Relaxed structures from a DFT study of one CH4 molecule in organosilicate glass (SiCOH) with one methyl group to three Si (modelled as Si30C10O55H30)

They can include metastable forms, forms that only their symmetry keeps from distorting, and reference structures, such as a clean host or a free molecule. Many lattices were held, and may come from another functional. Learned potentials proposed many of the starting structures, and made any amorphous part.

A cell of the film (10 C, 30 H, 55 O and 30 Si atoms), relaxed in r2SCAN+rVV10:
125
Lattice="11.9512 -0.0943 0.067 -0.0942 12.1278 0.0674 0.0664 0.0679 11.9111" pbc="T T T"
O 2.616 5.836 0.121
Si 2.78 2.342 0.189
Si 9.553 11.7 0.28
O 3.006 10.618 0.398
O 8.797 3.568 0.608
Si 8.39 5.149 0.625
C 7.876 11.011 0.558
O 3.499 1.039 0.832
O 9.756 6.035 0.824
H 7.929 9.966 0.881
O 1.846 2.992 1.318
O 0.359 6.825 1.262
H 7.325 11.581 1.312
O 11.562 4.26 1.465
Si 2.763 11.781 1.497
O 10.516 11.501 1.591
O 1.161 12.01 1.634
Si 11.063 5.767 1.734
H 6.293 4.909 1.845
C 7.225 5.462 2.007
O 11.534 1.775 2.098
Si 0.471 3.204 2.103
H 6.978 6.525 2.082
Si 11.786 0.194 2.261
H 4.343 2.482 3.037
H 7.656 5.14 2.962
H 4.536 11.041 3.046
H 9.762 8.574 3.054
C 3.459 11.224 3.1
H 5.345 1.041 3.252
O 10.653 5.932 3.289
H 2.974 10.272 3.347
H 8.645 10.934 3.349
H 11.494 8.471 3.395
H 6.051 2.644 3.468
H 10.664 10.012 3.55
C 5.148 2.042 3.635
O 0.853 3.582 3.619
C 10.558 8.943 3.71
H 8.103 0.346 3.88
H 5.524 5.947 3.852
H 3.255 11.92 3.917
O 11.7 12.013 3.913
H 7.04 10.998 4.09
C 8.06 11.396 4.146
H 4.788 7.283 4.736
O 2.73 5.02 4.759
C 5.253 6.299 4.849
Si 10.584 5.652 4.883
Si 1.282 4.336 4.975
O 10.801 2.003 5.148
O 9.644 4.364 5.204
Si 11.426 0.511 5.288
O 0.142 5.43 5.338
Si 4.769 2.107 5.432
H 6.174 6.416 5.429
Si 10.211 8.569 5.473
O 9.962 6.951 5.622
Si 4.099 5.13 5.651
O 3.32 1.459 5.836
Si 8.753 11.057 5.823
O 8.319 2.186 5.932
O 4.771 3.669 5.873
Si 9.752 2.934 5.962
O 8.925 9.438 6.037
O 10.245 11.682 6.043
O 0.824 0.681 6.104
O 1.408 3.269 6.185
O 5.876 1.286 6.287
H 4.455 8.971 6.394
O 11.509 8.962 6.369
Si 1.917 1.779 6.572
Si 7.379 1.24 6.871
O 7.794 11.816 6.911
H 4.284 10.621 7.014
O 3.688 5.647 7.122
C 4.458 9.579 7.305
O 10.261 3.123 7.481
Si 0.072 9.152 7.819
O 1.686 9.202 7.791
H 5.454 9.513 7.752
O 1.267 5.968 8.12
H 5.861 6.694 8.086
O 2.067 1.703 8.181
H 7.624 6.553 8.251
O 7.442 1.834 8.357
Si 2.853 5.988 8.433
Si 3.156 9.022 8.467
O 11.438 10.371 8.62
O 11.484 7.782 8.729
C 6.69 6.727 8.797
Si 10.684 3.652 8.945
O 10.752 5.271 8.943
O 3.302 7.462 8.93
H 5.059 0.534 8.979
Si 0.021 6.4 9.073
H 6.739 7.734 9.225
H 4.136 2.007 9.255
O 0.214 3.228 9.274
Si 1.096 1.893 9.468
O 6.361 3.986 9.489
O 0.074 0.657 9.579
C 4.974 1.416 9.623
Si 6.538 2.368 9.609
O 3.169 4.929 9.613
O 3.228 9.871 9.851
O 9.619 3.156 10.032
Si 11.626 11.139 10.024
Si 6.513 5.481 10.13
H 4.745 1.059 10.63
O 0.524 6.415 10.61
O 1.983 1.986 10.804
O 0.891 10.601 10.804
O 10.282 11.026 10.905
O 7.408 2.08 10.957
Si 3.743 5.061 11.129
O 7.814 5.591 11.098
O 5.198 5.756 11.086
Si 2.285 9.884 11.163
Si 8.916 2.529 11.343
H 7.373 11.116 11.536
O 3.922 3.555 11.715
O 1.968 8.394 11.685
O 9.716 1.237 11.847
Si 1.408 6.904 11.872

A cell of the film with one added CH4 (11 C, 34 H, 55 O and 30 Si atoms), relaxed in r2SCAN+rVV10:
130
Lattice="12.0529 -0.1665 0.149 -0.1665 11.8521 0.194 0.1479 0.1981 12.4905" pbc="T T T"
O 10.381 0.077 0.233
O 3.808 9.134 0.531
H 2.875 3.977 0.553
C 8.297 9.506 0.557
H 9.376 9.653 0.622
O 4.238 1.205 0.681
Si 8.748 5.4 0.745
Si 2.65 1.555 0.766
H 7.819 10.385 0.993
O 5.657 7.331 1.123
H 10.197 7.345 1.08
O 6.666 2.137 1.166
C 2.343 3.306 1.237
H 1.274 3.54 1.185
H 8.025 8.645 1.172
O 9.328 2.149 1.431
Si 10.125 0.768 1.671
Si 5.467 1.197 1.705
O 7.987 4.359 1.745
H 2.766 6.39 1.703
C 9.728 6.597 1.724
Si 4.416 8.207 1.723
O 1.935 0.528 1.835
Si 7.932 2.773 1.959
O 5.868 11.542 2.126
H 10.519 6.043 2.239
H 2.695 3.51 2.253
C 3.142 7.1 2.446
O 11.507 1.071 2.459
H 9.132 7.114 2.482
O 9.031 11.618 2.708
H 2.295 7.683 2.821
Si 0.746 0.465 2.935
O 5.012 9.155 2.907
O 4.925 1.744 3.145
H 11.725 7.739 3.157
H 3.558 6.526 3.28
H 11.816 4.229 3.448
Si 5.729 10.506 3.376
O 7.773 2.417 3.515
O 0.131 10.795 3.463
H 10.058 4.227 3.778
O 7.215 10.181 3.946
Si 8.608 10.988 4.131
C 11.044 4.012 4.19
C 11.717 7.911 4.235
O 1.215 1.181 4.303
H 11.099 2.956 4.458
H 0.645 7.799 4.485
O 4.864 11.267 4.533
Si 4.938 1.025 4.607
Si 11.362 9.663 4.644
O 9.758 9.971 4.597
H 10.97 7.244 4.678
O 8.59 0.368 4.985
Si 7.779 1.778 4.987
H 11.198 4.622 5.081
O 3.626 1.453 5.402
O 6.244 1.517 5.434
H 6.295 7.807 5.471
H 1.696 3.93 5.646
Si 2.026 1.488 5.679
O 8.495 2.85 5.933
H 6.943 6.225 5.944
H 5.198 6.52 6.003
C 6.179 6.976 6.173
O 11.826 9.974 6.164
C 1.509 3.113 6.349
H 0.438 3.099 6.577
O 1.747 0.336 6.781
H 11.956 6.666 7.017
H 2.047 3.319 7.28
Si 8.922 3.241 7.429
O 9.716 4.647 7.409
H 0.742 5.458 7.612
Si 11.331 10.109 7.69
C 0.046 6.281 7.802
Si 6.342 7.551 7.91
O 3.206 10.29 7.937
O 10.51 11.483 7.89
O 9.879 2.07 8.03
O 7.779 8.294 8.112
O 10.383 8.863 8.06
Si 1.929 11.237 8.219
O 8.111 0.082 8.271
O 7.584 3.348 8.325
H 3.677 4.628 8.349
O 5.178 8.627 8.254
Si 9.647 0.541 8.517
H 0.509 6.964 8.522
O 0.614 10.301 8.466
Si 10.499 5.481 8.588
O 6.227 6.286 8.934
Si 9.173 8.221 8.921
Si 4.473 9.922 8.885
O 5.449 11.216 8.888
H 3.122 6.141 9.084
O 9.551 6.67 9.16
C 3.611 5.183 9.291
O 2.429 0.266 9.352
Si 6.755 11.845 9.585
O 10.707 4.446 9.813
Si 7.181 3.006 9.86
O 6.643 1.485 9.958
H 2.975 4.609 9.975
Si 5.3 5.436 9.967
O 9.855 0.457 10.122
O 6.009 4.009 10.291
O 9.047 9.036 10.312
O 3.973 9.588 10.382
H 1.352 7.982 10.624
O 0.228 0.329 10.674
O 8.508 3.197 10.777
O 7.203 10.906 10.809
Si 1.82 0.235 10.855
Si 10.015 3.727 11.076
O 6.666 8.401 11.245
Si 10.915 0.861 11.267
Si 7.855 9.518 11.326
O 10.987 2.472 11.407
O 5.232 6.228 11.396
H 2.556 6.998 11.483
C 1.961 7.915 11.533
O 2.261 1.503 11.744
Si 3.028 9.408 11.687
O 2.079 10.728 11.805
Si 6.363 7.101 12.157
O 9.937 4.78 12.291
O 7.747 6.283 12.317
H 1.275 7.835 12.383

A cell of the film with one added CH4 (11 C, 34 H, 55 O and 30 Si atoms), relaxed in r2SCAN+rVV10:
130
Lattice="12.0529 -0.1665 0.149 -0.1665 11.8521 0.194 0.1479 0.1981 12.4905" pbc="T T T"
O 10.359 0.078 0.24
O 3.821 9.131 0.528
H 2.916 3.98 0.55
C 8.324 9.47 0.572
H 9.399 9.644 0.63
O 4.208 1.17 0.68
Si 2.631 1.566 0.749
Si 8.733 5.385 0.744
H 7.826 10.322 1.04
O 5.685 7.353 1.13
O 6.634 2.101 1.161
C 2.368 3.319 1.231
H 1.305 3.583 1.183
H 10.242 7.265 1.185
H 8.082 8.583 1.16
O 9.292 2.151 1.424
H 2.798 6.364 1.629
Si 10.089 0.771 1.674
Si 5.435 1.166 1.705
O 7.919 4.344 1.698
Si 4.42 8.199 1.721
O 1.874 0.547 1.796
C 9.71 6.524 1.79
Si 7.89 2.763 1.946
O 5.835 11.513 2.134
H 2.727 3.508 2.248
H 10.454 5.929 2.329
C 3.157 7.052 2.4
O 11.459 1.092 2.479
H 9.1 7.051 2.529
O 8.99 11.619 2.706
H 2.299 7.603 2.796
Si 0.711 0.483 2.924
O 4.976 9.138 2.935
O 4.896 1.725 3.141
H 11.615 7.791 3.088
H 3.583 6.456 3.214
Si 5.699 10.491 3.395
O 7.744 2.433 3.509
O 0.101 10.813 3.458
O 7.189 10.173 3.959
Si 8.576 10.993 4.134
C 11.667 7.931 4.169
O 1.215 1.192 4.281
H 0.615 7.812 4.355
Si 4.915 1.025 4.612
H 10.946 7.252 4.636
Si 11.335 9.67 4.631
O 9.733 9.992 4.61
O 4.843 11.263 4.553
O 8.554 0.377 4.98
Si 7.753 1.793 4.981
O 3.61 1.465 5.41
O 6.219 1.533 5.433
H 2.411 6.806 5.536
H 6.35 7.77 5.468
H 3.447 8.265 5.462
H 1.699 3.936 5.634
Si 2.006 1.495 5.669
O 8.482 2.859 5.925
H 7.068 6.237 5.992
H 5.308 6.434 5.99
C 2.719 7.714 6.061
C 6.255 6.947 6.183
H 1.851 8.349 6.247
O 11.816 9.947 6.154
C 1.469 3.12 6.325
H 0.387 3.114 6.5
O 1.727 0.336 6.764
H 11.937 6.647 7.009
H 3.17 7.45 7.017
H 1.962 3.324 7.281
Si 8.92 3.233 7.423
O 9.717 4.638 7.408
H 0.747 5.471 7.625
Si 11.332 10.093 7.684
C 0.035 6.281 7.804
Si 6.354 7.554 7.913
O 3.222 10.324 7.936
O 10.505 11.464 7.885
O 9.881 2.057 8.006
O 7.783 8.307 8.136
O 10.394 8.846 8.071
O 5.185 8.637 8.225
Si 1.927 11.247 8.207
O 8.111 0.081 8.285
O 7.589 3.334 8.331
H 3.661 4.671 8.361
O 0.624 10.292 8.45
Si 9.652 0.534 8.511
H 0.488 6.987 8.508
Si 10.495 5.471 8.59
O 6.215 6.299 8.946
Si 9.181 8.214 8.934
Si 4.478 9.917 8.886
O 5.459 11.203 8.932
H 3.087 6.131 9.182
O 9.541 6.657 9.165
O 2.406 0.289 9.336
C 3.606 5.178 9.331
Si 6.767 11.845 9.612
O 10.704 4.434 9.814
Si 7.184 3.003 9.868
O 6.636 1.486 9.973
H 3.003 4.556 10.001
Si 5.302 5.441 9.984
O 9.873 0.462 10.115
O 6.021 4.017 10.298
O 9.066 9.031 10.326
O 3.959 9.541 10.366
O 0.229 0.31 10.707
H 1.296 8.03 10.668
Si 1.827 0.255 10.849
O 8.512 3.184 10.783
O 7.241 10.922 10.841
Si 10.018 3.718 11.082
O 6.668 8.421 11.242
Si 10.917 0.857 11.277
Si 7.875 9.519 11.339
O 10.995 2.467 11.418
O 5.244 6.235 11.414
H 2.49 7.017 11.507
C 1.921 7.95 11.566
O 2.264 1.542 11.714
Si 3.031 9.414 11.691
O 2.128 10.765 11.802
Si 6.377 7.12 12.158
O 9.934 4.774 12.295
O 7.772 6.316 12.306
H 1.251 7.89 12.43

A cell of the film with one added CH4 (11 C, 34 H, 55 O and 30 Si atoms), relaxed in r2SCAN+rVV10:
130
Lattice="12.0529 -0.1665 0.149 -0.1665 11.8521 0.194 0.1479 0.1981 12.4905" pbc="T T T"
O 10.434 0.057 0.254
O 3.834 9.196 0.502
H 2.918 3.965 0.605
C 8.283 9.491 0.563
H 9.357 9.672 0.619
O 4.227 1.163 0.702
Si 2.645 1.543 0.759
Si 8.724 5.377 0.782
H 7.779 10.349 1.014
O 5.591 7.32 1.125
O 6.645 2.106 1.192
H 1.299 3.544 1.2
H 10.208 7.293 1.185
H 8.047 8.614 1.17
C 2.362 3.287 1.264
O 9.309 2.105 1.416
Si 10.126 0.741 1.685
Si 5.453 1.155 1.728
H 2.718 6.411 1.677
Si 4.368 8.234 1.703
O 1.887 0.504 1.786
O 7.975 4.315 1.765
C 9.7 6.545 1.8
Si 7.925 2.729 1.971
O 5.866 11.505 2.145
H 2.7 3.462 2.291
H 10.461 5.967 2.334
C 2.999 7.208 2.372
O 11.483 1.073 2.508
H 9.09 7.063 2.546
H 2.121 7.838 2.543
H 5.131 4.446 2.604
O 9.032 11.577 2.708
Si 0.74 0.454 2.93
O 4.979 9.135 2.919
O 4.911 1.687 3.171
H 11.728 7.708 3.18
H 3.277 6.745 3.323
Si 5.727 10.467 3.393
O 7.803 2.355 3.526
H 5.585 5.892 3.538
O 0.126 10.786 3.474
C 5.296 4.843 3.607
O 7.219 10.118 3.934
H 6.096 4.283 4.093
Si 8.609 10.931 4.124
H 4.38 4.743 4.195
O 1.273 1.17 4.272
C 11.756 7.894 4.255
H 0.703 7.809 4.471
Si 4.955 0.988 4.641
O 9.759 9.913 4.585
O 4.893 11.228 4.572
H 11.038 7.219 4.732
Si 11.369 9.64 4.653
O 8.585 0.297 4.993
Si 7.803 1.722 5
O 3.652 1.415 5.451
O 6.265 1.494 5.453
H 6.399 7.814 5.477
H 1.785 3.934 5.596
Si 2.043 1.484 5.668
O 8.546 2.786 5.938
H 6.939 6.199 5.968
H 5.215 6.591 5.968
C 6.212 6.991 6.175
O 11.812 9.965 6.175
C 1.519 3.127 6.287
H 0.432 3.141 6.426
O 1.711 0.348 6.772
H 11.971 6.665 7.047
H 1.983 3.331 7.257
Si 8.944 3.209 7.436
O 9.733 4.618 7.405
H 0.743 5.449 7.641
Si 11.334 10.098 7.707
C 0.047 6.271 7.829
Si 6.345 7.565 7.91
O 3.207 10.317 7.905
O 10.511 11.469 7.919
O 9.897 2.057 8.074
O 7.775 8.318 8.13
O 10.393 8.85 8.089
O 5.171 8.638 8.229
Si 1.926 11.251 8.204
O 8.118 0.079 8.283
O 7.591 3.322 8.311
H 3.657 4.657 8.328
Si 9.653 0.526 8.549
O 0.626 10.3 8.47
Si 10.493 5.467 8.59
H 0.501 6.946 8.561
O 6.217 6.302 8.935
Si 9.17 8.211 8.933
Si 4.47 9.937 8.857
O 5.451 11.225 8.867
H 3.117 6.166 9.082
O 9.527 6.651 9.142
O 2.437 0.291 9.328
C 3.598 5.202 9.277
Si 6.753 11.837 9.586
Si 7.171 2.998 9.847
O 10.691 4.445 9.829
O 6.64 1.475 9.964
H 2.959 4.627 9.956
Si 5.288 5.436 9.954
O 9.846 0.431 10.157
O 5.989 3.999 10.252
O 9.043 9.007 10.336
O 3.965 9.602 10.351
H 1.359 8.009 10.631
O 0.239 0.371 10.65
Si 1.831 0.269 10.831
O 8.484 3.204 10.778
O 7.186 10.88 10.802
Si 9.991 3.727 11.087
Si 10.919 0.86 11.282
O 6.652 8.379 11.259
Si 7.839 9.498 11.334
O 10.958 2.47 11.425
O 5.224 6.201 11.398
H 2.566 7.028 11.488
C 1.971 7.946 11.537
O 2.287 1.534 11.719
Si 3.036 9.443 11.668
O 2.083 10.759 11.779
Si 6.335 7.085 12.175
O 9.911 4.779 12.305
O 7.719 6.276 12.375
H 1.289 7.869 12.39

A cell of the film with one added CH4 (11 C, 34 H, 55 O and 30 Si atoms), relaxed in r2SCAN+rVV10:
130
Lattice="12.0529 -0.1665 0.149 -0.1665 11.8521 0.194 0.1479 0.1981 12.4905" pbc="T T T"
O 10.421 0.08 0.224
O 3.859 9.154 0.504
C 8.317 9.529 0.545
H 2.912 3.986 0.555
H 9.396 9.668 0.615
O 4.284 1.219 0.678
Si 8.784 5.411 0.74
Si 2.695 1.563 0.757
H 10.213 7.38 1.037
H 7.843 10.417 0.968
O 5.683 7.331 1.111
O 6.707 2.164 1.17
C 2.384 3.31 1.237
H 1.314 3.545 1.192
H 8.035 8.677 1.169
O 9.367 2.15 1.422
Si 10.166 0.769 1.661
Si 5.512 1.216 1.704
H 2.787 6.417 1.699
C 9.76 6.631 1.694
Si 4.451 8.225 1.703
O 1.977 0.529 1.819
O 8.046 4.373 1.758
Si 7.982 2.786 1.963
O 5.921 11.564 2.122
H 10.564 6.095 2.206
H 2.738 3.508 2.254
O 11.55 1.075 2.444
C 3.163 7.137 2.431
H 9.165 7.148 2.453
O 9.077 11.617 2.701
H 2.318 7.733 2.79
Si 0.791 0.477 2.924
H 11.065 3.835 2.88
O 5.052 9.172 2.884
O 4.966 1.755 3.144
H 11.777 7.753 3.144
H 3.57 6.576 3.278
Si 5.774 10.517 3.363
O 7.827 2.421 3.516
O 0.176 10.81 3.468
C 11.103 4.065 3.946
O 7.257 10.178 3.933
H 11.913 4.772 4.141
Si 8.65 10.984 4.121
C 11.768 7.92 4.223
O 1.267 1.207 4.283
H 10.155 4.497 4.269
H 11.286 3.141 4.496
H 0.696 7.81 4.473
O 4.91 11.274 4.524
Si 4.982 1.032 4.604
Si 11.406 9.668 4.639
O 9.801 9.969 4.589
H 11.022 7.25 4.662
O 8.628 0.36 4.979
Si 7.825 1.775 4.984
O 3.671 1.457 5.403
O 6.288 1.521 5.431
H 6.405 7.805 5.448
Si 2.069 1.5 5.667
H 1.78 3.95 5.67
O 8.548 2.838 5.934
H 6.993 6.207 5.945
H 5.256 6.554 5.957
C 6.245 6.981 6.152
O 11.865 9.97 6.161
C 1.555 3.122 6.349
H 0.477 3.123 6.543
O 1.776 0.342 6.759
H 12.002 6.671 7.017
H 2.066 3.299 7.301
Si 8.973 3.243 7.425
O 9.768 4.649 7.389
H 0.783 5.465 7.62
Si 11.367 10.114 7.685
C 0.087 6.288 7.804
Si 6.382 7.564 7.888
O 3.236 10.304 7.919
O 10.539 11.487 7.874
O 9.929 2.078 8.038
O 7.816 8.312 8.106
O 10.424 8.867 8.061
O 5.215 8.645 8.21
Si 1.962 11.252 8.203
O 8.147 0.101 8.258
O 7.633 3.358 8.318
H 3.711 4.643 8.322
Si 9.687 0.546 8.511
H 0.544 6.973 8.525
O 0.649 10.319 8.464
Si 10.535 5.486 8.575
O 6.254 6.304 8.916
Si 9.209 8.226 8.914
Si 4.511 9.933 8.855
O 5.482 11.231 8.86
H 3.149 6.15 9.064
O 9.578 6.672 9.14
O 2.467 0.291 9.33
C 3.642 5.194 9.267
Si 6.787 11.856 9.566
Si 7.215 3.015 9.849
O 10.73 4.453 9.804
O 6.674 1.494 9.944
H 3.009 4.614 9.947
Si 5.329 5.447 9.945
O 9.896 0.449 10.115
O 6.039 4.019 10.265
O 9.083 9.035 10.31
O 4.021 9.589 10.354
H 1.392 7.982 10.621
O 0.273 0.35 10.666
Si 1.867 0.252 10.837
O 8.534 3.203 10.776
O 7.229 10.905 10.782
Si 10.043 3.733 11.069
O 6.702 8.4 11.236
Si 10.954 0.866 11.258
Si 7.883 9.524 11.313
O 11.015 2.477 11.396
O 5.261 6.233 11.378
H 2.609 7.008 11.472
C 2.012 7.924 11.522
O 2.317 1.514 11.731
Si 3.077 9.419 11.661
O 2.128 10.739 11.772
Si 6.392 7.1 12.146
O 9.972 4.785 12.287
O 7.77 6.272 12.312
H 1.337 7.847 12.382

A cell of the film with one added CH4 (11 C, 34 H, 55 O and 30 Si atoms), relaxed in r2SCAN+rVV10:
130
Lattice="12.0529 -0.1665 0.149 -0.1665 11.8521 0.194 0.1479 0.1981 12.4905" pbc="T T T"
O 10.337 -0.003 0.19
H 2.893 3.896 0.513
O 3.796 9.05 0.479
C 8.295 9.393 0.528
O 4.179 1.09 0.627
H 9.37 9.566 0.589
Si 2.6 1.482 0.71
Si 8.709 5.303 0.696
H 7.797 10.247 0.992
O 6.608 2.018 1.107
H 1.279 3.503 1.14
H 10.211 7.188 1.14
O 5.662 7.274 1.081
H 8.05 8.508 1.118
C 2.34 3.236 1.192
O 9.265 2.067 1.372
Si 10.066 0.69 1.623
O 7.893 4.261 1.647
H 2.778 6.28 1.575
Si 5.407 1.085 1.651
C 9.684 6.443 1.743
Si 4.395 8.117 1.672
O 1.856 0.465 1.767
Si 7.863 2.68 1.893
O 5.805 11.431 2.081
H 2.696 3.423 2.21
H 10.43 5.85 2.281
C 3.133 6.968 2.348
O 11.437 1.014 2.426
H 9.072 6.966 2.485
H 2.272 7.516 2.741
O 8.971 11.537 2.658
Si 0.683 0.405 2.883
O 4.95 9.056 2.887
H 11.591 7.713 3.046
O 4.869 1.645 3.087
H 3.557 6.372 3.162
Si 5.671 10.411 3.344
O 0.068 10.736 3.416
O 7.717 2.35 3.456
O 7.162 10.095 3.908
C 11.64 7.852 4.127
Si 8.55 10.914 4.086
O 1.176 1.116 4.244
H 0.586 7.732 4.315
O 4.815 11.184 4.5
Si 4.887 0.946 4.559
H 10.917 7.172 4.59
Si 11.306 9.591 4.589
O 9.704 9.91 4.567
O 8.526 0.298 4.931
Si 7.725 1.714 4.929
O 3.579 1.387 5.353
O 6.19 1.455 5.38
H 6.357 7.703 5.423
H 3.414 8.179 5.415
H 2.389 6.713 5.505
Si 1.979 1.42 5.624
H 1.689 3.864 5.598
O 8.451 2.781 5.875
H 5.304 6.366 5.925
H 7.064 6.167 5.952
C 2.693 7.626 6.021
C 6.249 6.877 6.134
O 11.79 9.87 6.11
H 1.822 8.256 6.208
C 1.446 3.045 6.282
H 0.362 3.045 6.444
O 1.705 0.263 6.723
H 11.919 6.577 6.97
H 3.151 7.372 6.977
H 1.928 3.241 7.246
Si 8.892 3.156 7.372
O 9.691 4.56 7.355
H 0.717 5.385 7.572
Si 11.309 10.017 7.641
C 0.012 6.199 7.758
O 10.482 11.389 7.84
Si 6.331 7.478 7.867
O 3.197 10.247 7.889
O 9.849 1.978 7.955
O 10.37 8.77 8.028
O 7.757 8.236 8.1
O 5.159 8.558 8.176
Si 1.903 11.171 8.164
O 7.562 3.262 8.281
H 3.625 4.596 8.316
O 0.601 10.216 8.405
O 7.917 11.848 8.426
Si 9.623 0.455 8.461
Si 10.468 5.392 8.539
H 0.469 6.892 8.472
Si 4.451 9.838 8.838
O 6.187 6.22 8.895
Si 9.158 8.137 8.891
O 5.432 11.123 8.887
H 3.058 6.056 9.142
O 9.515 6.579 9.113
O 2.385 0.21 9.295
C 3.576 5.102 9.287
Si 6.743 11.763 9.563
Si 7.158 2.926 9.818
O 10.675 4.355 9.763
O 6.618 1.406 9.921
Si 5.275 5.362 9.935
H 2.975 4.481 9.96
O 9.839 0.385 10.066
O 5.99 3.935 10.246
O 9.048 8.95 10.287
O 3.93 9.459 10.318
O 0.197 0.225 10.647
H 1.264 7.945 10.631
O 8.484 3.11 10.736
Si 1.794 0.17 10.804
O 7.218 10.84 10.791
Si 9.991 3.639 11.032
Si 10.888 0.776 11.225
O 6.647 8.339 11.193
Si 7.852 9.439 11.294
O 10.968 2.387 11.366
O 5.221 6.155 11.365
H 2.465 6.932 11.46
C 1.895 7.865 11.523
Si 3.003 9.331 11.643
O 2.216 1.455 11.681
O 2.095 10.679 11.754
Si 6.354 7.039 12.11
O 9.912 4.694 12.247
O 7.749 6.235 12.257
H 1.233 7.803 12.393

A cell of the film with one added CH4 (11 C, 34 H, 55 O and 30 Si atoms), relaxed in r2SCAN+rVV10:
130
Lattice="12.0529 -0.1665 0.149 -0.1665 11.8521 0.194 0.1479 0.1981 12.4905" pbc="T T T"
O 10.488 0.122 0.273
H 3.007 4.035 0.593
O 3.931 9.185 0.557
C 8.4 9.556 0.602
O 4.354 1.258 0.724
H 9.478 9.707 0.67
Si 2.766 1.614 0.793
Si 8.866 5.454 0.786
H 7.916 10.433 1.035
H 10.303 7.414 1.09
O 6.774 2.209 1.214
H 1.395 3.606 1.203
O 5.773 7.383 1.168
H 8.129 8.694 1.216
C 2.462 3.364 1.267
O 9.433 2.197 1.465
Si 10.229 0.815 1.708
H 2.888 6.439 1.748
C 9.852 6.662 1.744
Si 5.581 1.26 1.751
O 8.113 4.42 1.798
Si 4.531 8.264 1.757
O 2.033 0.587 1.852
Si 8.048 2.833 2.006
H 10.658 6.117 2.245
O 5.991 11.609 2.174
H 2.801 3.561 2.289
O 11.61 1.123 2.496
C 3.253 7.164 2.483
H 9.266 7.175 2.512
O 9.134 11.667 2.747
H 2.4 7.749 2.839
O 5.123 9.218 2.938
Si 0.856 0.528 2.966
H 11.205 3.863 2.964
O 5.032 1.804 3.188
H 11.843 7.805 3.183
H 3.663 6.606 3.332
Si 5.84 10.565 3.417
O 0.247 10.86 3.512
O 7.894 2.473 3.561
C 11.135 4.106 4.026
O 7.322 10.232 3.993
H 10.159 4.543 4.245
Si 8.716 11.039 4.172
O 1.339 1.256 4.325
H 11.921 4.815 4.295
C 11.832 7.971 4.262
H 0.76 7.86 4.513
Si 5.046 1.083 4.649
H 11.258 3.189 4.604
O 9.87 10.026 4.636
O 4.97 11.325 4.572
H 11.086 7.302 4.7
Si 11.475 9.719 4.682
O 8.699 0.418 5.027
Si 7.89 1.829 5.03
O 3.738 1.514 5.448
O 6.354 1.57 5.475
H 6.472 7.818 5.505
Si 2.136 1.541 5.714
H 1.832 3.987 5.736
O 8.603 2.897 5.983
H 7.077 6.23 6.012
H 5.337 6.559 6.025
C 6.322 6.998 6.215
O 11.935 10.013 6.206
C 1.613 3.154 6.41
H 0.536 3.148 6.608
O 1.855 0.371 6.795
H 0.021 6.879 6.919
H 2.126 3.328 7.362
O 9.834 4.693 7.442
Si 9.038 3.288 7.475
H 0.855 5.502 7.662
Si 11.439 10.154 7.731
C 0.161 6.325 7.852
Si 6.456 7.593 7.947
O 10.613 11.526 7.924
O 3.314 10.34 7.971
O 9.996 2.117 8.071
O 10.495 8.908 8.107
O 7.889 8.343 8.162
Si 2.038 11.287 8.246
O 8.219 0.138 8.315
O 5.29 8.676 8.262
O 7.704 3.397 8.377
H 3.781 4.67 8.401
O 0.723 10.355 8.506
Si 9.759 0.588 8.557
Si 10.61 5.525 8.627
H 0.621 7.005 8.575
Si 4.585 9.962 8.911
O 5.559 11.257 8.928
O 6.327 6.337 8.98
Si 9.285 8.265 8.967
H 3.22 6.175 9.145
O 9.66 6.713 9.2
C 3.717 5.22 9.346
O 2.536 0.332 9.37
Si 6.862 11.893 9.627
Si 7.29 3.051 9.909
O 10.806 4.485 9.851
O 6.741 1.532 10
H 3.089 4.639 10.03
Si 5.407 5.482 10.015
O 9.977 0.498 10.16
O 6.12 4.057 10.338
O 9.161 9.079 10.36
O 4.088 9.607 10.404
O 0.351 0.383 10.726
H 1.433 8.053 10.687
O 8.616 3.232 10.829
O 7.316 10.953 10.849
Si 1.947 0.298 10.881
Si 10.123 3.769 11.119
Si 11.032 0.907 11.309
O 6.777 8.447 11.285
O 5.341 6.275 11.444
Si 7.965 9.565 11.369
O 11.101 2.517 11.451
H 2.64 7.054 11.525
C 2.058 7.979 11.584
Si 3.147 9.458 11.716
O 2.401 1.569 11.761
O 2.22 10.793 11.825
Si 6.475 7.148 12.2
O 10.049 4.825 12.332
O 7.858 6.328 12.359
H 1.387 7.909 12.447
